Relaxed surfaces of Cu3Se2 (P-421m)

Miller indices refer to the conventional cell with roughly a = 6.4 Å, c = 4.3 Å. A slab's termination, or an adsorbate's site, needn't be the most stable one. Unless it was free, the lattice is the bulk crystal's, which may come from another functional.

A (001) slab with OH added as an adsorbate (Cu12HOSe8), relaxed in r2SCAN with the first 10 atoms held:
22
Lattice="6.3368 0 0 0 6.3368 0 0 0 20.7389" pbc="T T F"
Se 1.432 1.736 5.695
Se 4.905 4.601 5.695
Cu 5.49 2.322 6.304
Cu 0.847 4.015 6.304
Cu 0 0 6.861
Cu 3.168 3.168 6.861
Cu 2.161 1.007 7.903
Cu 4.176 5.33 7.903
Se 4.533 1.365 8.2
Se 1.804 4.972 8.2
Se 1.367 1.674 10.049
Se 4.983 4.641 10.179
Cu 5.394 2.197 10.253
Cu 0.993 4.064 10.329
Cu 3.256 3.143 11.08
Cu 3.478 5.55 11.927
Cu 6.186 5.821 11.973
Se 4.432 1.325 12.312
Cu 2.09 1.433 12.442
Se 1.77 4.109 12.658
O 0.742 0.463 13.379
H 0.119 1.03 13.85

A (001) slab with OH added as an adsorbate (Cu12HOSe8), relaxed in r2SCAN with the first 10 atoms held:
22
Lattice="6.3368 0 0 0 6.3368 0 0 0 20.7389" pbc="T T F"
Se 1.432 1.736 5.695
Se 4.905 4.601 5.695
Cu 5.49 2.322 6.304
Cu 0.847 4.015 6.304
Cu 0 0 6.861
Cu 3.168 3.168 6.861
Cu 2.161 1.007 7.903
Cu 4.176 5.33 7.903
Se 4.533 1.365 8.2
Se 1.804 4.972 8.2
Se 1.378 1.808 10.031
Se 4.915 4.623 10.134
Cu 5.352 2.242 10.303
Cu 0.955 4.179 10.321
Cu 0.015 0.053 11.364
Cu 3.201 3.188 11.362
Cu 2.573 0.741 11.712
Se 1.802 4.944 12.438
Se 4.647 1.502 12.51
Cu 4.147 5.353 12.524
O 5.472 4.735 13.629
H 5.66 5.324 14.367

A (001) slab with CO2H added as an adsorbate (CCu12HO2Se8), relaxed in r2SCAN with the first 10 atoms held:
24
Lattice="6.3368 0 0 0 6.3368 0 0 0 20.7389" pbc="T T F"
Se 1.432 1.736 5.695
Se 4.905 4.601 5.695
Cu 5.49 2.322 6.304
Cu 0.847 4.015 6.304
Cu 0 0 6.861
Cu 3.168 3.168 6.861
Cu 2.161 1.007 7.903
Cu 4.176 5.33 7.903
Se 4.533 1.365 8.2
Se 1.804 4.972 8.2
Se 1.403 1.83 10.038
Se 4.884 4.414 10.001
Cu 0.885 4.244 10.332
Cu 5.22 2.05 10.488
Cu 3.093 3.441 11.24
Cu 3.007 1.001 11.473
Cu 0.465 0.256 11.577
Cu 4.59 5.362 12.092
Se 1.747 4.893 12.654
Se 4.862 1.233 12.782
C 0.347 3.955 13.671
O 5.506 4.249 13.651
O 0.846 2.978 14.414
H 0.092 2.485 14.786

A (001) slab with CO2H added as an adsorbate (CCu12HO2Se8), relaxed in r2SCAN with the first 10 atoms held:
24
Lattice="6.3368 0 0 0 6.3368 0 0 0 20.7389" pbc="T T F"
Se 1.432 1.736 5.695
Se 4.905 4.601 5.695
Cu 5.49 2.322 6.304
Cu 0.847 4.015 6.304
Cu 0 0 6.861
Cu 3.168 3.168 6.861
Cu 2.161 1.007 7.903
Cu 4.176 5.33 7.903
Se 4.533 1.365 8.2
Se 1.804 4.972 8.2
Se 1.26 1.708 10.019
Se 4.995 4.572 10.034
Cu 1.065 4.048 10.323
Cu 5.226 2.044 10.483
Cu 0.259 6.264 11.258
Cu 3.428 3.599 11.548
Cu 4.159 6.178 11.471
Cu 2.201 1.409 12.123
Se 1.735 4.903 12.624
Se 4.428 1.696 12.784
O 1.112 2.347 13.709
C 0.827 3.521 13.741
H 6.144 4.938 14.461
O 6.261 3.985 14.594
